Relaxed structures from a DFT study of an O vacancy near the interface of Al2O3 on In-terminated InP(001)

They can include metastable forms and reference structures, such as a clean host or a free molecule. Learned potentials proposed many of the starting structures, and made any amorphous part.

A reaction's end (Al58H3In56O97P48, charge +1), relaxed in r2SCAN:
262
Lattice="11.8136 0 0 0 11.8136 0 0.3338 0.4991 31.6408" pbc="T T T"
In 6.492 5.718 0.012
In 0.518 0.139 0.08
O 7.911 10.854 0.103
In 9.014 3.062 0.166
In 2.783 3.316 0.214
In 11.514 6.323 0.18
In 6.084 0.055 0.407
In 8.946 9.246 0.928
In 2.954 9.109 1.02
P 4.53 4.775 1.526
P 7.416 1.797 1.691
P 10.3 4.673 1.697
P 1.552 1.741 1.813
P 1.364 7.434 1.845
P 7.323 7.511 1.763
P 10.656 10.81 1.863
P 4.566 10.678 2.031
In 5.901 3.303 3.13
In 8.971 0.341 3.196
In 11.838 3.23 3.18
In 3.075 6.094 3.205
In 8.856 6.124 3.251
In 0.058 9.141 3.315
In 2.986 0.368 3.378
In 5.986 9.026 3.359
P 4.542 1.823 4.736
P 10.368 1.822 4.731
P 1.548 4.661 4.679
P 7.378 4.678 4.723
P 10.362 7.622 4.707
P 7.505 10.613 4.673
P 4.42 7.624 4.761
P 1.557 10.605 4.78
In 6.003 0.272 6.158
In 11.845 0.304 6.169
In 3.004 3.232 6.209
In 8.883 3.252 6.212
In 0.078 6.171 6.153
In 5.944 6.173 6.206
In 8.928 9.135 6.189
In 3.008 9.143 6.253
P 1.515 1.758 7.67
P 7.433 1.754 7.682
P 4.463 4.716 7.682
P 10.387 4.73 7.657
P 1.507 7.662 7.677
P 7.419 7.68 7.656
P 4.506 10.641 7.669
P 10.385 10.636 7.652
In 2.999 0.287 9.136
In 8.919 0.284 9.143
In 5.952 3.247 9.135
In 11.848 3.244 9.136
In 2.995 6.196 9.139
In 8.914 6.217 9.12
In 5.952 9.149 9.147
In 11.849 9.167 9.125
P 4.464 1.785 10.604
P 10.382 1.767 10.632
P 1.489 4.755 10.607
P 7.426 4.75 10.598
P 4.479 7.653 10.623
P 10.369 7.708 10.605
P 1.5 10.637 10.619
P 7.435 10.624 10.613
In 5.977 0.328 12.048
In 2.979 3.28 12.039
In 2.95 9.108 12.047
In 11.849 0.295 12.126
In 8.902 3.28 12.062
In 5.974 6.207 12.119
In 11.846 6.253 12.079
In 8.885 9.146 12.096
P 4.474 10.599 13.419
P 7.413 1.837 13.539
P 1.502 1.858 13.543
P 10.351 4.795 13.54
P 4.459 4.717 13.558
P 1.488 7.695 13.622
P 7.463 7.662 13.636
P 10.326 10.623 13.591
In 3.034 0.288 14.829
In 8.909 0.395 15.012
In 11.851 3.391 15.009
In 2.991 6.175 15.03
In 5.955 9.241 14.957
In 5.868 3.209 15.055
In 8.909 6.145 15.15
In 11.732 9.108 15.098
P 1.389 10.842 16.29
P 4.538 7.68 16.434
P 7.291 10.839 16.448
P 4.577 1.498 16.454
P 10.372 1.922 16.454
P 7.36 4.628 16.6
P 1.579 4.718 16.597
P 10.444 7.52 16.732
In 2.882 9.219 17.429
In 8.749 9.165 17.569
In 2.863 2.785 17.73
In 0.411 0.831 17.889
In 6.21 6.444 17.92
In 8.806 3.097 18.097
In 6.05 0.344 18.425
In 0.441 6.229 18.357
O 1.395 8.055 18.386
H 9.782 0.321 18.532
O 7.205 8.091 18.568
O 10.547 11.596 18.796
O 7.881 1.364 19.101
O 4.345 3.268 19.127
H 9.576 4.066 19.31
O 2.641 10.191 19.322
O 8.444 10.162 19.447
O 4.295 0.66 19.731
O 3.3 5.968 19.65
Al 1.311 9.062 19.81
O 0.562 4.609 19.88
O 5.996 5.774 19.936
Al 7.009 9.21 19.932
O 5.546 10.192 19.853
Al 4.516 4.783 19.952
Al 1.024 2.949 20.245
O 11.582 9.731 20.311
Al 9.971 10.644 20.27
Al 3.943 10.833 20.333
O 11.692 7.095 20.617
Al 4.361 2.194 20.716
Al 7.994 1.404 20.907
O 11.388 2.339 21.008
O 6.247 2.135 21.059
Al 3.039 6.792 21.13
O 2.253 8.329 21.134
O 2.513 2.875 21.173
O 9.716 0.359 21.344
Al 0.362 5.59 21.339
O 7.102 8.152 21.388
O 4.681 3.95 21.545
Al 6.141 6.64 21.517
O 8.529 3.017 21.649
Al 10.973 8.44 21.618
O 9.515 9.537 21.626
O 3.149 10.627 22.011
Al 10.226 3.287 22.091
Al 6.654 3.619 22.088
O 2.033 5.624 22.084
O 4.487 6.851 22.133
O 7.376 11.94 22.076
Al 11.278 0.918 22.244
O 4.269 1.125 22.319
O 10.884 4.904 22.354
O 6.876 5.368 22.519
Al 3.013 4.06 22.556
O 1.22 0.87 22.663
O 9.861 7.395 22.674
Al 8.415 8.51 22.675
Al 2.153 9.233 22.676
Al 5.964 1.003 22.765
O 0.345 9.023 22.839
Al 8.931 11.423 23.044
Al 2.867 12.085 23.037
O 10.884 2.278 23.422
O 10.806 11.44 23.435
O 6.481 2.607 23.521
Al 10.211 6.01 23.671
O 1.586 3.701 23.758
O 4.104 4.708 23.84
O 2.89 8.085 23.819
O 8.479 9.912 23.87
Al 3.781 6.523 23.971
O 7.565 7.629 24.014
O 8.774 1.059 24.148
Al 1.188 2.012 24.095
Al 11.8 10.199 24.128
Al 7.21 5.935 24.218
O 1.823 10.339 24.313
O 8.901 5.114 24.404
O 6.124 12.17 24.53
O 2.825 1.235 24.565
O 11.692 6.311 24.608
Al 7.27 1.691 24.788
Al 1.153 5.069 24.889
O 5.268 6.754 24.883
Al 10.233 1.585 25.126
Al 2.412 8.94 25.301
Al 8.138 8.879 25.302
O 12.043 1.417 25.427
Al 4.987 4.588 25.39
O 6.745 4.707 25.398
O 2.594 5.908 25.391
O 10.959 9.503 25.487
O 6.326 9.498 25.566
O 9.412 7.512 25.744
Al 8.472 4.083 25.896
Al 11.347 7.717 25.902
O 10.172 3.279 25.972
Al 6.061 11.181 26.027
Al 3.712 1.386 26.11
O 4.593 2.967 26.117
Al 5.389 8.098 26.065
O 7.783 2.451 26.231
O 1.233 8.271 26.396
O 3.728 8.688 26.412
O 9.703 0.421 26.491
O 1.023 4.224 26.454
O 4.55 11.759 26.71
O 8.552 9.664 26.9
Al 10.223 10.476 26.929
Al 0.733 0.944 27.027
O 4.48 5.307 27.037
Al 11.379 3.558 27.25
Al 2.604 5.043 27.171
O 11.076 6.494 27.216
O 12.054 11.138 27.244
O 2.377 1.414 27.308
Al 9.308 6.603 27.254
O 6.543 7.411 27.26
O 8.627 5.006 27.433
O 6.918 12.035 27.37
Al 8.393 1.246 27.591
Al 2.584 8.039 27.795
Al 4.815 3.611 27.892
O 11.507 1.962 28.048
O 1.903 6.379 28.124
Al 5.54 6.296 28.305
Al 7.624 8.819 28.268
O 3.074 3.752 28.382
O 10.786 9.412 28.44
Al 5.38 12.092 28.517
O 4.882 2.012 28.566
Al 12.065 6.1 28.59
O 4.131 7.495 28.6
O 6.047 9.665 28.604
O 8.55 2.64 28.749
O 6.15 4.592 28.66
O 8.83 7.444 28.667
O 11.653 4.396 28.825
Al 0.396 10.341 28.791
Al 7.88 4.223 28.919
O 1.985 9.487 28.874
Al 3.068 1.886 28.951
O 9.209 12.084 29.021
O 3.68 11.908 29.323
Al 10.643 1.201 29.433
Al 5.16 8.538 29.59
Al 9.988 8.382 29.693
O 11.45 7.096 29.819
O 8.44 9.512 29.767
O 6.146 7.093 29.93
O 11.784 11.693 29.904
Al 3.013 10.479 29.983
Al 8.044 11.186 30
O 6.449 12.002 29.997
O 1.731 2.124 30.137
Al 0.568 3.471 30.185
O 8.141 4.826 30.608
O 10.907 2.467 30.733
O 4.171 9.364 30.733
H 4.281 2.964 30.855
O 1.293 4.733 31.176
O 10.378 8.462 31.436
O 2.111 10.836 31.437

A reaction's end (Al58H3In56O97P48, charge +1), relaxed in HSE06:
262
Lattice="11.8136 0 0 0 11.8136 0 0.3338 0.4991 31.6408" pbc="T T T"
In 6.429 5.735 0.014
In 0.509 0.128 0.093
O 7.873 10.824 0.116
In 8.973 3.079 0.167
In 11.476 6.331 0.187
In 2.753 3.329 0.252
In 6.066 0.028 0.435
In 8.915 9.228 0.938
In 2.929 9.089 0.983
P 4.515 4.758 1.56
P 7.405 1.775 1.699
P 10.282 4.661 1.704
P 1.534 1.718 1.822
P 1.349 7.425 1.847
P 7.304 7.485 1.781
P 10.635 10.779 1.873
P 4.537 10.636 2.035
In 5.888 3.268 3.145
In 8.952 0.309 3.208
In 11.809 3.198 3.189
In 3.046 6.074 3.22
In 8.833 6.09 3.264
In 0.036 9.112 3.327
In 2.962 0.328 3.384
In 5.957 8.99 3.371
P 4.522 1.779 4.738
P 10.352 1.777 4.745
P 1.528 4.622 4.684
P 7.364 4.636 4.737
P 10.345 7.583 4.715
P 7.484 10.571 4.681
P 4.404 7.581 4.779
P 1.537 10.565 4.792
In 5.978 0.222 6.164
In 11.819 0.248 6.189
In 2.984 3.184 6.211
In 8.862 3.199 6.222
In 5.923 6.12 6.223
In 11.867 6.122 6.16
In 8.905 9.086 6.197
In 2.983 9.094 6.263
P 1.499 1.704 7.672
P 7.412 1.694 7.688
P 4.448 4.653 7.696
P 10.373 4.671 7.66
P 1.49 7.601 7.684
P 7.409 7.618 7.668
P 4.488 10.583 7.673
P 10.366 10.567 7.674
In 2.972 0.22 9.136
In 11.833 3.184 9.139
In 2.973 6.131 9.149
In 8.899 6.144 9.13
In 5.932 9.084 9.148
In 11.825 9.081 9.146
In 8.891 0.22 9.153
In 5.931 3.173 9.152
P 4.427 1.712 10.612
P 10.37 1.7 10.625
P 1.477 4.68 10.619
P 7.423 4.665 10.608
P 4.467 7.583 10.623
P 10.371 7.593 10.634
P 1.488 10.557 10.62
P 7.408 10.554 10.621
In 5.919 0.236 12.052
In 11.833 0.221 12.109
In 2.955 3.209 12.063
In 8.904 3.2 12.078
In 5.959 6.123 12.109
In 11.837 6.128 12.139
In 2.933 9.023 12.053
In 8.87 9.055 12.075
P 7.372 1.756 13.507
P 4.419 10.52 13.459
P 10.326 10.533 13.547
P 1.463 1.782 13.56
P 4.456 4.635 13.564
P 10.367 4.641 13.623
P 1.497 7.601 13.64
P 7.459 7.565 13.605
In 3.001 0.261 14.86
In 5.926 9.104 14.924
In 8.803 12.04 14.917
In 5.891 3.149 15.061
In 11.785 3.162 15.147
In 2.986 6.064 15.055
In 11.703 9.012 15.078
In 8.958 6.12 15.154
P 1.361 10.767 16.325
P 4.64 1.382 16.435
P 7.294 10.65 16.411
P 10.21 1.621 16.494
P 4.561 7.564 16.46
P 1.636 4.533 16.645
P 7.394 4.584 16.585
P 10.552 7.412 16.701
In 2.976 9.204 17.403
In 8.833 9 17.482
In 3.156 2.804 17.794
In 11.873 0.409 17.995
In 6.268 6.357 17.975
In 8.758 2.989 18.082
O 1.505 8.035 18.336
In 6.178 12.019 18.348
H 0.475 2.23 18.377
In 1.045 6.072 18.595
O 7.35 7.969 18.589
O 4.684 3.437 19.047
O 7.736 1.415 19.147
H 9.619 3.919 19.255
O 2.73 10.204 19.282
O 8.612 10.161 19.298
O 3.078 6.017 19.699
Al 1.352 9.081 19.727
O 4.637 0.594 19.75
O 2.492 2.182 19.777
O 5.639 10.063 19.782
Al 0.869 2.772 19.928
Al 7.155 9.174 19.874
O 0.714 4.499 20.014
Al 4.34 4.832 19.998
O 5.798 5.857 20
O 11.464 9.362 20.026
O 11.461 11.802 19.984
Al 10.064 10.601 20.282
Al 4.073 10.803 20.299
Al 4.337 2.209 20.547
O 11.824 6.929 20.652
Al 7.928 1.442 20.922
O 11.365 2.409 21.015
O 2.28 8.415 21.099
O 6.207 2.475 21.181
Al 2.946 6.844 21.233
O 9.469 0.395 21.302
O 3.847 3.837 21.394
Al 0.382 5.463 21.442
O 7.137 8.16 21.374
Al 6.104 6.704 21.536
Al 11 8.314 21.489
O 9.552 9.476 21.548
Al 11.362 0.727 21.725
O 8.622 3.033 21.72
O 3.217 10.689 21.98
O 7.215 12.104 22.127
O 4.201 1.299 22.245
Al 10.316 3.226 22.192
Al 7.027 3.68 22.235
O 4.442 6.847 22.153
O 1.992 5.705 22.266
O 10.883 4.871 22.447
O 1.247 0.975 22.476
O 6.842 5.427 22.548
O 9.866 7.364 22.614
Al 8.466 8.539 22.641
Al 2.156 9.318 22.637
O 0.339 9.047 22.692
Al 5.87 1.237 22.791
Al 2.976 4.253 22.827
Al 2.857 0.374 22.933
Al 8.911 11.545 22.981
O 10.849 11.452 23.135
O 10.978 2.306 23.513
O 6.545 2.739 23.631
Al 10.181 6.033 23.683
O 1.575 3.7 23.788
O 2.891 8.158 23.791
O 8.51 9.993 23.791
O 4.232 4.802 23.886
Al 0.992 1.991 23.974
Al 3.816 6.629 24.037
O 7.61 7.715 24.004
Al 11.736 10.217 23.969
O 8.812 1.095 24.163
O 1.748 10.364 24.224
Al 7.138 6.061 24.281
O 8.847 5.174 24.416
O 2.764 1.231 24.512
O 6.057 0.488 24.558
O 11.657 6.358 24.621
Al 7.308 1.703 24.817
Al 1.108 5.127 24.902
O 5.329 6.931 24.86
Al 10.25 1.655 25.152
O 2.585 5.94 25.343
Al 2.372 9.022 25.252
Al 8.159 8.986 25.259
O 12.036 1.386 25.432
Al 5.024 4.521 25.434
O 10.956 9.586 25.408
O 6.739 4.803 25.461
O 6.348 9.61 25.563
O 9.424 7.586 25.738
Al 8.47 4.147 25.915
Al 11.331 7.787 25.886
O 10.184 3.349 25.992
Al 6.031 11.278 26.032
Al 3.647 1.388 26.062
O 4.567 2.954 26.137
Al 5.394 8.231 26.087
O 7.808 2.508 26.235
O 1.22 8.329 26.361
O 3.701 8.783 26.359
O 9.696 0.485 26.515
O 1.015 4.29 26.46
O 4.522 11.812 26.731
O 8.573 9.733 26.87
Al 10.243 10.536 26.901
Al 0.72 0.976 27.031
O 4.465 5.327 27.002
Al 2.595 5.084 27.163
O 11.076 6.565 27.216
Al 9.311 6.667 27.244
O 6.549 7.479 27.245
O 2.36 1.448 27.306
Al 11.385 3.609 27.27
O 12.035 11.176 27.261
O 8.63 5.071 27.447
O 6.898 12.116 27.376
Al 8.389 1.31 27.613
Al 2.574 8.103 27.743
Al 4.784 3.643 27.918
O 11.506 2.008 28.055
O 1.905 6.44 28.092
Al 7.641 8.886 28.237
Al 5.54 6.344 28.262
O 3.051 3.798 28.374
O 10.786 9.441 28.424
O 4.14 7.557 28.512
Al 5.365 12.161 28.534
O 4.861 2.069 28.625
O 6.132 4.642 28.631
Al 12.07 6.157 28.58
O 6.057 9.698 28.589
O 8.821 7.498 28.655
O 8.521 2.705 28.753
O 11.67 4.45 28.833
O 1.977 9.53 28.847
Al 0.383 10.373 28.796
Al 7.86 4.282 28.922
Al 3.043 1.92 28.951
O 9.189 12.161 29.056
O 3.668 11.944 29.324
Al 10.648 1.241 29.441
Al 5.156 8.568 29.552
Al 9.982 8.421 29.681
O 8.45 9.569 29.733
O 11.468 7.139 29.826
O 6.09 7.102 29.926
O 11.769 11.721 29.915
Al 3.006 10.505 29.963
Al 8.032 11.226 30.006
O 6.431 12.032 30.016
O 1.705 2.146 30.132
Al 0.556 3.502 30.198
O 8.09 4.85 30.629
O 10.88 2.515 30.729
O 4.152 9.373 30.698
H 4.234 3.025 30.85
O 1.278 4.741 31.21
O 10.331 8.455 31.43
O 2.099 10.836 31.418

A reaction's end (Al58H3In56O97P48, charge +1), relaxed in HSE06:
262
Lattice="11.8136 0 0 0 11.8136 0 0.3338 0.4991 31.6408" pbc="T T T"
In 6.429 5.75 0.015
In 0.513 0.132 0.1
O 7.873 10.825 0.123
In 8.97 3.09 0.166
In 11.47 6.347 0.188
In 2.754 3.343 0.258
In 6.068 0.035 0.444
In 8.92 9.237 0.949
In 2.932 9.096 0.986
P 4.514 4.774 1.56
P 7.404 1.789 1.699
P 10.279 4.674 1.7
P 1.534 1.731 1.825
P 1.346 7.437 1.847
P 7.303 7.498 1.783
P 10.636 10.794 1.877
P 4.534 10.648 2.038
In 5.887 3.284 3.144
In 8.952 0.327 3.211
In 11.807 3.215 3.187
In 3.044 6.089 3.221
In 8.833 6.103 3.265
In 0.039 9.127 3.33
In 2.962 0.344 3.387
In 5.957 9.006 3.373
P 4.521 1.797 4.736
P 10.35 1.797 4.744
P 1.523 4.642 4.681
P 7.361 4.654 4.735
P 10.343 7.601 4.712
P 7.481 10.59 4.678
P 4.4 7.6 4.777
P 1.536 10.583 4.793
In 5.977 0.244 6.163
In 11.819 0.271 6.186
In 2.981 3.205 6.206
In 8.86 3.22 6.223
In 5.921 6.14 6.219
In 11.863 6.143 6.16
In 8.904 9.106 6.193
In 2.983 9.115 6.265
P 1.497 1.728 7.668
P 7.408 1.718 7.686
P 4.442 4.675 7.687
P 10.368 4.695 7.659
P 1.485 7.625 7.681
P 7.405 7.643 7.661
P 4.485 10.608 7.672
P 10.362 10.592 7.665
In 8.89 0.244 9.147
In 2.973 0.251 9.135
In 5.923 3.199 9.146
In 11.829 3.207 9.135
In 2.969 6.152 9.141
In 8.894 6.173 9.128
In 5.932 9.11 9.144
In 11.821 9.113 9.14
P 4.428 1.741 10.615
P 10.363 1.727 10.619
P 1.473 4.704 10.612
P 7.411 4.695 10.598
P 4.463 7.607 10.609
P 10.363 7.63 10.625
P 1.477 10.597 10.611
P 7.408 10.582 10.614
In 2.929 9.057 12.024
In 5.933 0.27 12.052
In 11.826 0.258 12.114
In 2.947 3.234 12.063
In 8.887 3.226 12.064
In 5.952 6.153 12.103
In 11.831 6.162 12.12
In 8.871 9.094 12.079
P 4.424 10.542 13.427
P 7.385 1.779 13.522
P 1.456 1.818 13.567
P 4.446 4.67 13.56
P 10.342 4.684 13.589
P 7.454 7.596 13.599
P 1.484 7.65 13.605
P 10.319 10.573 13.556
In 2.975 0.237 14.834
In 5.927 9.146 14.909
In 8.84 0.283 14.966
In 5.88 3.176 15.049
In 2.978 6.137 15.02
In 11.74 3.216 15.12
In 8.947 6.146 15.145
In 11.706 9.048 15.075
P 1.333 10.801 16.319
P 4.61 1.402 16.405
P 4.557 7.609 16.443
P 7.279 10.696 16.411
P 10.275 1.666 16.549
P 7.383 4.597 16.582
P 1.558 4.661 16.584
P 10.541 7.44 16.688
In 2.963 9.255 17.367
In 8.82 9.03 17.459
In 2.945 2.781 17.593
In 0.351 0.705 18.024
In 6.243 6.376 17.951
In 8.761 3.008 18.081
O 1.523 8.073 18.325
In 6.134 12.059 18.339
In 1 6.122 18.607
O 7.341 7.974 18.57
O 4.362 3.329 19.04
O 7.711 1.427 19.139
H 9.566 3.952 19.288
O 2.745 10.247 19.291
O 8.631 10.155 19.283
O 3.034 6.026 19.691
Al 1.367 9.127 19.707
O 4.583 0.588 19.778
O 5.666 10.067 19.808
Al 0.807 2.703 19.925
Al 7.18 9.166 19.869
O 0.788 4.424 20
Al 4.249 4.793 19.955
O 5.744 5.781 19.958
O 11.472 9.324 20.012
O 11.544 11.776 20.019
H 2.315 1.027 20.081
O 2.391 1.954 20.33
Al 10.102 10.589 20.253
Al 4.106 10.766 20.33
Al 4.38 2.192 20.634
O 11.818 6.86 20.607
Al 7.934 1.42 20.91
O 11.321 2.382 21.03
O 6.188 2.486 21.149
O 2.268 8.418 21.083
Al 2.931 6.844 21.228
O 9.468 0.368 21.28
O 7.137 8.109 21.344
O 3.843 3.83 21.405
Al 0.397 5.401 21.418
Al 6.086 6.657 21.489
Al 11.003 8.28 21.459
O 9.556 9.445 21.515
Al 11.365 0.685 21.727
O 8.605 3.003 21.727
O 3.22 10.677 21.994
O 4.436 6.837 22.134
O 7.216 12.094 22.121
Al 10.293 3.2 22.217
Al 7.009 3.654 22.229
O 4.231 1.259 22.311
O 1.986 5.692 22.261
O 10.888 4.843 22.429
O 6.829 5.402 22.526
O 1.219 0.91 22.552
O 9.873 7.333 22.588
Al 8.469 8.51 22.614
Al 2.145 9.304 22.631
O 0.329 9.022 22.682
Al 2.971 4.245 22.836
Al 5.884 1.174 22.854
Al 8.915 11.527 22.972
Al 2.852 12.161 22.982
O 10.825 11.428 23.137
O 10.972 2.309 23.543
O 6.55 2.703 23.628
Al 10.188 6.008 23.664
O 1.573 3.687 23.794
O 2.884 8.141 23.778
O 8.505 9.969 23.765
O 4.233 4.793 23.887
Al 0.983 1.979 23.998
Al 3.817 6.619 24.027
O 7.617 7.695 23.986
Al 11.726 10.197 23.959
O 8.817 1.076 24.165
O 1.742 10.344 24.217
Al 7.139 6.044 24.256
O 8.849 5.153 24.396
O 2.765 1.221 24.547
O 6.087 0.459 24.586
O 11.651 6.342 24.617
Al 7.325 1.691 24.833
Al 1.106 5.116 24.905
O 5.328 6.921 24.851
Al 10.247 1.65 25.168
Al 2.366 9 25.244
Al 8.159 8.971 25.241
O 2.584 5.932 25.338
Al 5.022 4.524 25.44
O 6.739 4.794 25.446
O 10.951 9.574 25.405
O 12.031 1.386 25.457
O 6.347 9.595 25.557
O 9.417 7.576 25.734
Al 8.471 4.146 25.914
Al 11.323 7.774 25.881
O 10.181 3.349 26.005
Al 3.651 1.386 26.089
O 4.57 2.954 26.146
Al 5.391 8.218 26.079
Al 6.044 11.257 26.064
O 7.812 2.507 26.243
O 1.214 8.318 26.356
O 3.697 8.77 26.351
O 9.69 0.481 26.527
O 1.015 4.284 26.466
O 4.532 11.808 26.747
O 8.567 9.729 26.855
Al 10.239 10.53 26.897
Al 0.721 0.971 27.05
O 4.462 5.329 27.004
Al 2.592 5.082 27.168
O 11.069 6.561 27.217
Al 9.304 6.666 27.244
O 6.541 7.475 27.245
O 2.361 1.444 27.328
Al 11.386 3.604 27.278
O 12.033 11.17 27.261
O 8.619 5.073 27.444
O 6.905 12.114 27.397
Al 8.39 1.313 27.631
Al 2.569 8.101 27.743
Al 4.783 3.644 27.925
O 11.505 2.006 28.067
O 1.899 6.439 28.092
Al 7.633 8.889 28.227
Al 5.534 6.347 28.267
O 3.05 3.8 28.381
O 10.776 9.443 28.423
O 4.133 7.559 28.515
Al 5.363 12.159 28.548
O 4.86 2.069 28.632
O 6.126 4.647 28.637
Al 12.064 6.157 28.583
O 6.044 9.704 28.571
O 8.813 7.502 28.652
O 8.511 2.713 28.763
O 11.668 4.45 28.838
O 1.973 9.53 28.846
Al 0.377 10.37 28.799
Al 7.854 4.29 28.925
Al 3.044 1.922 28.969
O 9.189 12.17 29.074
O 3.666 11.947 29.338
Al 10.653 1.24 29.456
Al 5.151 8.575 29.547
Al 9.971 8.426 29.68
O 8.437 9.574 29.723
O 11.459 7.143 29.825
O 6.088 7.114 29.925
O 11.773 11.718 29.919
Al 3 10.506 29.965
Al 8.03 11.23 30.014
O 6.428 12.029 30.028
O 1.701 2.148 30.142
Al 0.555 3.506 30.206
O 8.089 4.865 30.629
O 10.88 2.519 30.737
O 4.151 9.378 30.697
H 4.228 3.033 30.852
O 1.279 4.749 31.211
O 10.326 8.47 31.426
O 2.095 10.835 31.422
